Relaxed structures from a DFT study of an adlayer of cod on Al-terminated θ-CuAl2(001)

They can include metastable forms and reference structures, such as a clean host or a free molecule. Learned potentials proposed many of the starting structures, and made any amorphous part.

A slab (Al80C64Cu30H96), relaxed in rev-vdW-DF2 with the first 60 atoms held:
270
Lattice="13.5152 0 0 0 13.5152 0 0 0 27.5" pbc="T T F"
Al 2.275 0.068 6
Al 5.474 0.428 6
Al 13.447 2.275 6
Al 3.131 2.635 6
Al 7.681 2.771 6
Al 10.88 3.131 6
Al 5.338 4.978 6
Al 8.537 5.338 6
Al 13.087 5.474 6
Al 2.771 5.834 6
Al 10.744 7.681 6
Al 0.428 8.041 6
Al 4.978 8.177 6
Al 8.177 8.537 6
Al 2.635 10.384 6
Al 5.834 10.744 6
Al 10.384 10.88 6
Al 0.068 11.24 6
Al 8.041 13.087 6
Al 11.24 13.447 6
Cu 0 0 7.218
Cu 9.461 1.352 7.218
Cu 5.406 2.703 7.218
Cu 1.352 4.055 7.218
Cu 10.812 5.406 7.218
Cu 6.758 6.758 7.218
Cu 2.703 8.109 7.218
Cu 12.164 9.461 7.218
Cu 8.109 10.812 7.218
Cu 4.055 12.164 7.218
Al 3.987 0.924 8.435
Al 7.186 1.284 8.435
Al 11.736 1.419 8.435
Al 1.419 1.779 8.435
Al 9.393 3.627 8.435
Al 12.591 3.987 8.435
Al 3.627 4.122 8.435
Al 6.826 4.482 8.435
Al 1.284 6.33 8.435
Al 4.482 6.69 8.435
Al 9.033 6.826 8.435
Al 12.232 7.186 8.435
Al 6.69 9.033 8.435
Al 9.889 9.393 8.435
Al 0.924 9.529 8.435
Al 4.122 9.889 8.435
Al 12.096 11.736 8.435
Al 1.779 12.096 8.435
Al 6.33 12.232 8.435
Al 9.529 12.591 8.435
Cu 0 0 9.653
Cu 9.461 1.352 9.653
Cu 5.406 2.703 9.653
Cu 1.352 4.055 9.653
Cu 10.812 5.406 9.653
Cu 6.758 6.758 9.653
Cu 2.703 8.109 9.653
Cu 12.164 9.461 9.653
Cu 8.109 10.812 9.653
Cu 4.055 12.164 9.653
Al 8.529 5.185 10.654
Al 4.963 8.245 10.679
Al 5.528 0.387 10.78
Al 3.118 2.522 10.754
Al 10.883 3.1 10.812
Al 5.34 4.998 10.832
Al 13.104 5.486 10.789
Al 8.189 8.569 10.815
Al 2.64 10.334 10.846
Al 5.849 10.788 10.786
Al 10.411 10.976 10.8
Al 0.064 11.208 10.769
Al 2.289 0.01 10.861
Al 13.397 2.287 10.874
Al 7.695 2.633 10.924
Al 2.711 5.901 10.928
Al 10.855 7.648 10.87
Al 0.429 8.045 10.894
Al 8.082 13.072 10.919
Al 11.241 13.476 10.899
Cu 5.452 2.658 12.114
Cu 10.876 5.34 12.124
Cu 6.784 6.788 12.062
Cu 12.159 9.448 12.129
Cu 13.455 13.463 12.106
Cu 1.369 4.101 12.165
Cu 2.634 8.154 12.155
Cu 8.05 10.84 12.165
Cu 4.056 12.017 12.155
Cu 9.518 1.285 12.326
Al 9.075 6.832 12.774
Al 1.514 1.732 12.925
Al 3.72 4.14 12.884
Al 7.248 4.473 12.912
Al 6.199 9.113 12.927
Al 9.859 9.367 12.949
Al 1.692 11.839 12.917
Al 4.533 6.814 12.976
Al 4.53 0.631 13.28
Al 10.371 3.264 13.465
Al 12.911 4.77 13.452
Al 12.129 7.307 13.506
Al 0.752 9.269 13.504
Al 12.546 11.462 13.484
Al 7.189 1.616 13.614
Al 1.594 6.37 13.627
Al 6.113 11.802 13.567
Al 8.827 12.811 13.617
Al 11.766 0.626 13.771
Al 3.607 9.883 13.8
C 9.561 7.926 14.566
H 9.292 6.838 14.661
H 8.045 9.497 14.709
C 2.119 1.254 14.772
C 4.272 5.906 14.788
H 1.441 0.398 14.946
C 7.372 4.133 14.919
H 4.302 4.785 14.875
C 3.543 0.786 15
H 6.339 4.514 14.952
H 6.308 6.596 14.958
C 10.979 7.892 15.143
H 12.243 2.314 15.186
H 2.15 3.318 15.185
H 11.378 8.913 15.169
C 11.447 3.076 15.262
C 12.115 4.431 15.298
H 11.328 5.195 15.337
C 2.92 6.373 15.263
H 7.551 7.951 15.33
C 8.407 8.635 15.306
H 8.589 11.227 15.313
H 4.087 1.643 15.412
C 7.228 2.694 15.381
H 9.294 4.992 15.427
H 3.045 7.452 15.438
H 1.524 8.043 15.429
C 1.21 9.091 15.481
H 2.113 11.025 15.493
C 12.363 11.964 15.503
C 6.678 12.107 15.523
C 8.189 12.241 15.487
H 7.945 6.099 15.591
C 5.467 6.411 15.646
C 2.457 9.977 15.6
H 4.175 12.317 15.587
C 1.781 2.404 15.692
H 0.695 2.519 15.734
H 6.241 13.102 15.729
C 12.127 13.451 15.705
H 8.156 2.323 15.829
C 8.245 5.059 15.768
H 10.404 11.194 15.848
H 13.411 11.739 15.783
H 0.622 4.318 15.897
H 4.741 8.44 15.904
H 11.089 0.061 16.048
H 5.232 3.176 16.029
H 2.547 12.72 16.042
C 3.564 13.135 15.992
H 10.097 1.676 16.158
H 9.596 3.329 16.249
H 2.26 4.654 16.231
H 13.411 5.835 16.194
H 6.323 10.086 16.156
H 11.688 10.065 16.182
H 5.697 1.519 16.31
C 13.225 4.755 16.289
H 5.804 5.627 16.332
C 11.398 11.103 16.304
C 6.069 2.546 16.382
C 10.463 2.694 16.374
H 5.044 11.2 16.449
C 2.504 5.666 16.538
H 10.533 6.286 16.528
H 12.183 6.835 16.544
C 11.153 7.19 16.515
C 5.306 7.682 16.475
H 12.844 8.785 16.455
C 6.124 11.099 16.535
H 0.557 0.184 16.61
H 6.307 8.119 16.563
H 13.06 1.611 16.713
C 0.323 9.129 16.731
C 8.751 9.175 16.69
H 9.799 9.467 16.66
H 9.761 13.084 16.688
C 13.042 0.519 16.789
H 8.197 10.102 16.817
C 8.748 12.707 16.831
H 7.301 0.755 16.893
H 1.58 6.096 16.917
H 3.493 2.597 16.975
C 3.088 9.819 16.995
H 4.157 9.998 16.957
C 2.407 2.48 17.11
H 0.208 10.16 17.087
C 8.273 4.843 17.296
H 3.019 8.769 17.276
H 4.813 0.658 17.442
H 4.308 4.848 17.363
C 4.005 13.435 17.439
H 2.061 3.428 17.525
H 8.519 3.793 17.494
H 8.852 11.836 17.491
C 7.982 0.264 17.591
H 1.651 7.639 17.599
H 9.117 5.44 17.665
C 3.472 5.471 17.712
C 13.217 4.382 17.793
C 11.234 11.34 17.834
H 1.826 11.434 17.792
H 8.689 1.046 17.9
C 10.833 2.726 17.883
C 6.27 2.806 17.914
H 13.359 3.29 17.864
C 4.795 7.594 17.881
C 10.95 7.864 17.908
C 0.775 8.216 17.913
C 8.53 8.311 17.883
H 11.262 8.915 17.881
H 4.469 12.543 17.861
H 11.79 2.225 18.014
H 10.772 12.317 17.994
C 7.083 5.151 18.135
H -0.001 7.462 18.104
C 6.413 11.034 18.075
C 2.185 1.472 18.189
H 7.247 2.398 18.203
H 0.605 4.833 18.236
H 10.5 10.61 18.211
C 2.541 10.677 18.163
C 12.715 0.216 18.282
H 7.523 8.207 18.292
H 7.305 10.424 18.277
H 11.628 0.301 18.432
C 2.923 0.374 18.37
H 10.094 2.095 18.403
H 5.523 2.195 18.445
C 6.192 4.204 18.447
C 3.998 6.672 18.422
H 2.951 4.845 18.455
C 9.574 7.734 18.482
H 5.105 8.423 18.526
H 5.588 10.417 18.474
C 10.922 4.023 18.629
C 12.035 4.762 18.616
H 6.982 6.15 18.561
H 11.651 7.383 18.597
H 3.375 11.257 18.575
C 12.464 11.304 18.666
C 13.171 12.424 18.849
C 7.223 13.355 18.811
H 13.155 1.023 18.885
H 1.435 1.724 18.943
C 6.532 12.226 18.986
H 12.773 10.373 19.142
H 5.39 4.435 19.151
C 1.143 8.863 19.216
H 10.089 4.307 19.276
H 12.108 5.646 19.253
C 1.935 9.935 19.32
H 2.736 13.277 19.256
H 9.437 7.13 19.384
H 3.714 6.8 19.472
H 0.556 12.414 19.469
H 7.216 0.556 19.639
H 6.037 12.098 19.956
H 0.762 8.398 20.132
H 2.149 10.329 20.319

A slab (Al80C64Cu30H96), relaxed in rev-vdW-DF2 with the first 60 atoms held:
270
Lattice="13.5152 0 0 0 13.5152 0 0 0 27.5" pbc="T T F"
Al 2.275 0.068 6
Al 5.474 0.428 6
Al 13.447 2.275 6
Al 3.131 2.635 6
Al 7.681 2.771 6
Al 10.88 3.131 6
Al 5.338 4.978 6
Al 8.537 5.338 6
Al 13.087 5.474 6
Al 2.771 5.834 6
Al 10.744 7.681 6
Al 0.428 8.041 6
Al 4.978 8.177 6
Al 8.177 8.537 6
Al 2.635 10.384 6
Al 5.834 10.744 6
Al 10.384 10.88 6
Al 0.068 11.24 6
Al 8.041 13.087 6
Al 11.24 13.447 6
Cu 0 0 7.218
Cu 9.461 1.352 7.218
Cu 5.406 2.703 7.218
Cu 1.352 4.055 7.218
Cu 10.812 5.406 7.218
Cu 6.758 6.758 7.218
Cu 2.703 8.109 7.218
Cu 12.164 9.461 7.218
Cu 8.109 10.812 7.218
Cu 4.055 12.164 7.218
Al 3.987 0.924 8.435
Al 7.186 1.284 8.435
Al 11.736 1.419 8.435
Al 1.419 1.779 8.435
Al 9.393 3.627 8.435
Al 12.591 3.987 8.435
Al 3.627 4.122 8.435
Al 6.826 4.482 8.435
Al 1.284 6.33 8.435
Al 4.482 6.69 8.435
Al 9.033 6.826 8.435
Al 12.232 7.186 8.435
Al 6.69 9.033 8.435
Al 9.889 9.393 8.435
Al 0.924 9.529 8.435
Al 4.122 9.889 8.435
Al 12.096 11.736 8.435
Al 1.779 12.096 8.435
Al 6.33 12.232 8.435
Al 9.529 12.591 8.435
Cu 0 0 9.653
Cu 9.461 1.352 9.653
Cu 5.406 2.703 9.653
Cu 1.352 4.055 9.653
Cu 10.812 5.406 9.653
Cu 6.758 6.758 9.653
Cu 2.703 8.109 9.653
Cu 12.164 9.461 9.653
Cu 8.109 10.812 9.653
Cu 4.055 12.164 9.653
Al 5.213 5.046 10.675
Al 4.974 8.277 10.723
Al 0.1 11.205 10.734
Al 5.53 0.387 10.774
Al 3.091 2.501 10.81
Al 8.543 5.293 10.753
Al 13.078 5.479 10.784
Al 0.426 8.053 10.838
Al 5.883 10.83 10.825
Al 10.379 10.919 10.826
Al 11.229 13.459 10.838
Al 2.298 0.001 10.924
Al 13.428 2.278 10.872
Al 7.721 2.712 10.882
Al 10.904 3.14 10.945
Al 2.652 5.873 10.912
Al 10.69 7.694 10.862
Al 8.159 8.563 10.948
Al 2.684 10.327 10.869
Al 8.088 13.096 11.003
Cu 5.425 2.645 12.089
Cu 10.778 5.409 12.092
Cu 6.684 6.854 12.105
Cu 2.597 8.107 12.146
Cu 12.195 9.47 12.103
Cu 8.11 10.833 12.127
Cu 13.5 13.501 12.077
Cu 9.534 1.372 12.208
Cu 1.343 4.012 12.163
Cu 4.109 12.021 12.199
Al 3.707 4.172 12.823
Al 6.815 4.532 12.779
Al 1.625 11.755 12.9
Al 4.43 6.749 13.03
Al 12.41 7.171 12.981
Al 6.26 9.197 13.023
Al 9.951 9.494 13.122
Al 12.01 11.782 13.066
Al 11.836 1.453 13.217
Al 1.376 1.765 13.206
Al 8.905 6.552 13.194
Al 4.562 0.676 13.289
Al 12.736 4.505 13.346
Al 7.287 1.415 13.383
Al 9.33 3.614 13.373
Al 1.421 6.292 13.451
Al 6.477 12.117 13.529
Al 0.717 9.318 13.618
Al 9.473 12.678 13.554
Al 3.656 9.794 13.677
H 1.902 13.251 14.275
H 3.551 4.222 14.72
C 3.838 5.321 14.664
C 2.074 0.71 14.809
H 10.891 3.94 14.829
C 3.571 0.789 15.028
H 5.983 5.466 14.979
C 9.312 7.23 15.044
C 9.72 8.709 14.979
C 12.289 2.343 15.082
C 11.968 3.839 15.079
C 2.557 6.007 15.122
H 9.046 11.037 15.081
H 13.382 2.224 15.21
H 7.529 4.256 15.181
C 7.615 2.146 15.286
C 8.316 3.484 15.278
H 8.841 9.287 15.319
H 3.834 1.771 15.449
H 5.585 2.792 15.352
H 10.187 6.631 15.359
C 8.771 12.065 15.381
H 2.826 7.014 15.476
C 2.726 9.845 15.526
C 7.253 12.064 15.479
H 4.979 12.727 15.485
H 11.786 0.336 15.639
C 5.065 5.383 15.596
H 7.268 7.559 15.556
H 11.782 8.451 15.589
C 1.304 9.266 15.581
H 11.237 10.127 15.576
H 2.58 10.935 15.599
H 8.278 1.367 15.697
H 3.326 12.317 15.709
H 5.829 1.114 15.758
H 1.315 4.369 15.76
H 1.373 8.182 15.775
C 10.921 9.1 15.845
H 6.89 9.948 15.773
H 10.487 1.464 15.937
C 6.231 2.118 15.941
H 6.93 13.015 15.937
C 4.042 13.121 15.906
H 0.267 0.482 16.01
C 11.579 1.352 16.034
H 12.828 5.641 15.956
H 7.832 5.942 15.951
C 8.126 6.999 15.971
C 1.352 0.487 16.14
H 5.181 4.439 16.133
H 5.14 7.487 16.09
C 1.833 5.234 16.221
H 5.567 10.99 16.247
C 12.189 4.805 16.285
C 6.661 10.907 16.28
H 9.453 4.891 16.441
H 13.009 10.193 16.42
H 10.597 12.557 16.45
H 10.093 3.268 16.488
C 9.159 3.835 16.505
H 11.236 5.289 16.536
H 4.647 9.447 16.486
H 1.585 12.98 16.483
H 1.055 5.893 16.635
C 5.163 6.51 16.609
C 3.575 9.376 16.712
C 9.556 12.294 16.699
H 2.65 2.066 16.829
H 3.37 8.308 16.843
C 0.494 9.881 16.75
H 3.443 4.012 17.017
H 6.18 6.431 16.998
H 0.973 10.816 17.084
C 1.826 1.462 17.235
H 9.652 11.336 17.223
H 8.91 0.779 17.257
H 0.064 3.529 17.311
C 2.676 4.705 17.397
C 8.295 7.443 17.449
C 10.695 9.079 17.374
C 4.331 13.126 17.424
C 11.986 1.283 17.536
H 1.049 2.185 17.49
C 5.954 2.36 17.452
H 13.431 7.963 17.547
H 8.245 8.536 17.466
H 5.26 0.161 17.61
H 13.075 1.299 17.593
H 4.903 2.073 17.611
C 12.791 4.239 17.585
H 9.733 9.569 17.57
H 4.636 12.093 17.633
C 9.054 13.309 17.728
C 4.305 6.572 17.831
H 11.443 9.728 17.843
H 8.115 10.355 17.784
C 7.092 10.747 17.763
H 11.713 0.284 17.905
C 8.578 3.577 17.913
C 0.302 8.925 17.941
H 6.552 1.627 18.02
H 8.439 2.49 18.03
H 2.03 4.099 18.047
H 7.431 7.101 18.037
C 10.674 7.737 18.037
H 2.771 10.992 17.972
C 6.127 3.71 18.075
H 13.289 5.069 18.116
C 9.561 6.997 18.1
C 3.317 10.046 18.098
C 3.282 5.803 18.208
H 6.467 9.952 18.206
C 7.319 4.265 18.295
H 5.23 4.221 18.429
H 9.882 13.481 18.438
C 2.298 0.779 18.48
C 11.452 2.309 18.488
C 11.825 3.593 18.525
H 4.617 7.364 18.523
H 11.595 7.368 18.497
H 4.285 10.324 18.545
C 3.364 13.486 18.515
H 9.368 3.855 18.62
H 9.58 6.03 18.608
H 12.997 9.308 18.574
C 7.038 11.966 18.634
C 7.859 13.023 18.587
H 7.381 5.218 18.826
C 1.386 8.629 18.929
C 2.611 9.141 19.066
H 10.705 1.967 19.211
H 2.805 6.025 19.167
H 12.298 11.304 19.237
H 7.677 0.295 19.332
H 11.372 4.252 19.275
H 1.722 0.933 19.398
H 6.248 11.989 19.392
H 3.615 13.027 19.48
H 1.064 7.911 19.694
H 9.9 11.311 19.747
H 3.195 8.802 19.928
C 11.946 11.996 20.01
H 1.053 11.459 20.099
C 10.534 11.803 20.5
C 12.861 12.591 20.787
H 10.037 12.747 20.78
C 0.683 11.967 21.004
H 11.22 8.833 21.203
H 1.459 12.667 21.355
H -0.001 8.844 21.469
C 11.663 9.772 21.559
H 12.509 13.244 21.599
C 13.001 9.78 21.71
C 10.679 10.905 21.769
H 9.697 10.501 22.066
C 0.411 10.902 22.128
H 1.375 10.474 22.446
H 11.03 11.55 22.59
H -0.001 11.438 23

A slab (Al80C64Cu30H96), relaxed in rev-vdW-DF2 with the first 60 atoms held:
270
Lattice="13.5152 0 0 0 13.5152 0 0 0 27.5" pbc="T T F"
Al 2.275 0.068 6
Al 5.474 0.428 6
Al 13.447 2.275 6
Al 3.131 2.635 6
Al 7.681 2.771 6
Al 10.88 3.131 6
Al 5.338 4.978 6
Al 8.537 5.338 6
Al 13.087 5.474 6
Al 2.771 5.834 6
Al 10.744 7.681 6
Al 0.428 8.041 6
Al 4.978 8.177 6
Al 8.177 8.537 6
Al 2.635 10.384 6
Al 5.834 10.744 6
Al 10.384 10.88 6
Al 0.068 11.24 6
Al 8.041 13.087 6
Al 11.24 13.447 6
Cu 0 0 7.218
Cu 9.461 1.352 7.218
Cu 5.406 2.703 7.218
Cu 1.352 4.055 7.218
Cu 10.812 5.406 7.218
Cu 6.758 6.758 7.218
Cu 2.703 8.109 7.218
Cu 12.164 9.461 7.218
Cu 8.109 10.812 7.218
Cu 4.055 12.164 7.218
Al 3.987 0.924 8.435
Al 7.186 1.284 8.435
Al 11.736 1.419 8.435
Al 1.419 1.779 8.435
Al 9.393 3.627 8.435
Al 12.591 3.987 8.435
Al 3.627 4.122 8.435
Al 6.826 4.482 8.435
Al 1.284 6.33 8.435
Al 4.482 6.69 8.435
Al 9.033 6.826 8.435
Al 12.232 7.186 8.435
Al 6.69 9.033 8.435
Al 9.889 9.393 8.435
Al 0.924 9.529 8.435
Al 4.122 9.889 8.435
Al 12.096 11.736 8.435
Al 1.779 12.096 8.435
Al 6.33 12.232 8.435
Al 9.529 12.591 8.435
Cu 0 0 9.653
Cu 9.461 1.352 9.653
Cu 5.406 2.703 9.653
Cu 1.352 4.055 9.653
Cu 10.812 5.406 9.653
Cu 6.758 6.758 9.653
Cu 2.703 8.109 9.653
Cu 12.164 9.461 9.653
Cu 8.109 10.812 9.653
Cu 4.055 12.164 9.653
Al 3.121 2.52 10.746
Al 8.534 5.189 10.655
Al 4.966 8.243 10.683
Al 5.531 0.385 10.777
Al 10.891 3.1 10.8
Al 5.351 4.996 10.836
Al 13.112 5.484 10.789
Al 8.203 8.567 10.811
Al 5.855 10.786 10.787
Al 10.415 10.979 10.799
Al 0.073 11.208 10.77
Al 2.295 0.007 10.856
Al 13.406 2.286 10.888
Al 7.702 2.636 10.92
Al 2.724 5.897 10.929
Al 10.867 7.647 10.871
Al 0.438 8.044 10.894
Al 2.65 10.332 10.852
Al 8.087 13.073 10.921
Al 11.248 13.479 10.907
Cu 5.469 2.651 12.116
Cu 10.895 5.337 12.129
Cu 6.803 6.786 12.06
Cu 12.175 9.45 12.126
Cu 13.469 13.464 12.11
Cu 1.384 4.093 12.165
Cu 2.651 8.149 12.155
Cu 8.066 10.837 12.161
Cu 4.073 12.018 12.157
Cu 9.527 1.29 12.322
Al 9.093 6.834 12.775
Al 1.549 1.721 12.927
Al 3.73 4.123 12.881
Al 7.26 4.473 12.913
Al 6.224 9.107 12.925
Al 9.877 9.37 12.949
Al 1.706 11.843 12.918
Al 4.555 6.814 12.982
Al 4.575 0.619 13.293
Al 10.425 3.248 13.456
Al 12.943 4.78 13.458
Al 12.15 7.309 13.497
Al 0.773 9.272 13.496
Al 12.559 11.459 13.488
Al 7.217 1.619 13.619
Al 1.632 6.367 13.641
Al 6.139 11.786 13.573
Al 8.86 12.808 13.61
Al 11.802 0.625 13.793
Al 3.632 9.884 13.792
C 9.587 7.931 14.567
H 9.316 6.845 14.662
H 8.077 9.507 14.725
C 2.163 1.241 14.775
C 4.314 5.924 14.8
H 1.485 0.386 14.95
C 7.399 4.136 14.918
H 4.351 4.802 14.869
C 3.587 0.774 15.01
H 6.367 4.521 14.965
H 6.348 6.614 14.969
C 11.008 7.892 15.136
H 12.313 2.297 15.196
H 2.197 3.305 15.188
H 11.409 8.912 15.164
C 11.507 3.051 15.253
C 12.161 4.413 15.302
C 2.958 6.375 15.281
H 7.583 7.96 15.345
C 8.441 8.642 15.317
H 8.636 11.228 15.312
H 4.129 1.633 15.42
C 7.257 2.698 15.384
H 9.329 4.987 15.406
H 11.364 5.166 15.351
H 1.554 8.047 15.41
H 3.073 7.453 15.468
C 1.236 9.094 15.471
H 2.136 11.03 15.483
C 12.398 11.949 15.512
C 6.721 12.1 15.524
C 8.231 12.242 15.481
H 7.985 6.098 15.589
C 2.481 9.982 15.59
H 4.213 12.304 15.601
C 1.826 2.392 15.696
H 0.74 2.511 15.736
C 5.508 6.426 15.659
H 6.279 13.095 15.722
C 12.177 13.437 15.722
H 8.186 2.33 15.832
C 8.284 5.056 15.759
H 13.446 11.713 15.784
H 0.668 4.309 15.908
H 4.791 8.456 15.917
H 10.437 11.19 15.863
H 5.265 3.188 16.04
C 3.609 13.127 16.007
H 11.145 0.055 16.078
H 10.124 1.663 16.122
H 2.59 12.716 16.065
H 9.655 3.326 16.227
H 2.324 4.637 16.233
H 13.447 5.82 16.208
H 6.376 10.084 16.176
H 11.715 10.054 16.195
H 5.724 1.53 16.318
C 13.267 4.739 16.297
H 5.849 5.64 16.342
C 11.431 11.094 16.317
C 6.101 2.554 16.39
C 10.508 2.672 16.35
C 2.551 5.65 16.549
H 10.572 6.278 16.512
H 12.222 6.828 16.52
C 11.191 7.182 16.502
C 5.347 7.693 16.492
H 12.877 8.774 16.452
C 6.177 11.098 16.549
H 5.096 11.197 16.465
H 0.615 0.138 16.622
H 6.35 8.125 16.591
H 13.145 1.582 16.726
C 0.356 9.12 16.725
C 8.799 9.174 16.7
H 9.851 9.453 16.665
H 9.801 13.094 16.683
C 13.106 0.491 16.803
H 8.258 10.107 16.837
C 8.789 12.716 16.823
H 7.301 0.728 16.884
H 1.621 6.063 16.934
H 4.184 10.018 16.94
H 3.538 2.592 16.977
C 3.117 9.827 16.982
C 2.453 2.471 17.114
H 0.239 10.148 17.089
C 8.325 4.834 17.285
H 3.061 8.775 17.261
H 4.367 4.853 17.369
H 4.87 0.646 17.451
H 2.104 3.419 17.527
H 8.562 3.78 17.476
H 8.892 11.847 17.486
C 4.058 13.427 17.452
C 8.012 0.271 17.575
H 1.699 7.635 17.574
H 9.177 5.421 17.651
C 3.524 5.465 17.721
C 13.253 4.361 17.801
C 11.269 11.331 17.847
H 1.846 11.43 17.793
H 8.703 1.078 17.852
C 10.882 2.684 17.858
C 6.306 2.812 17.921
H 13.408 3.271 17.871
C 4.824 7.604 17.892
C 10.997 7.844 17.902
C 0.82 8.201 17.898
C 8.58 8.306 17.891
H 11.316 8.893 17.885
H 4.519 12.534 17.875
H 11.847 2.197 17.975
H 10.81 12.31 18.008
C 7.144 5.15 18.134
H 0.051 7.439 18.086
C 6.466 11.039 18.09
C 2.237 1.466 18.197
H 7.279 2.392 18.209
H 10.531 10.602 18.222
C 2.567 10.674 18.156
C 12.774 0.193 18.297
H 0.634 4.821 18.251
H 7.574 8.206 18.306
H 7.347 10.413 18.293
H 11.688 0.287 18.443
C 2.979 0.372 18.384
H 10.157 2.034 18.374
C 4.034 6.673 18.43
H 5.553 2.21 18.454
C 6.248 4.211 18.454
H 3.013 4.83 18.464
C 9.623 7.719 18.481
H 5.12 8.438 18.538
H 5.631 10.436 18.491
C 10.956 3.973 18.619
C 12.061 4.724 18.619
H 7.054 6.151 18.559
H 11.698 7.35 18.583
H 3.398 11.257 18.57
C 12.498 11.285 18.68
C 7.291 13.359 18.817
H 13.219 0.998 18.9
C 13.216 12.398 18.865
H 1.49 1.72 18.952
C 6.608 12.227 19.003
H 5.453 4.451 19.163
C 1.187 8.843 19.203
H 12.799 10.351 19.155
H 10.116 4.244 19.264
H 12.121 5.604 19.263
C 1.97 9.92 19.311
H 2.796 13.28 19.275
H 9.487 7.11 19.381
H 3.741 6.802 19.478
H 0.599 12.379 19.486
H 7.306 0.556 19.649
H 6.142 12.089 19.985
H 0.815 8.368 20.117
H 2.186 10.31 20.311
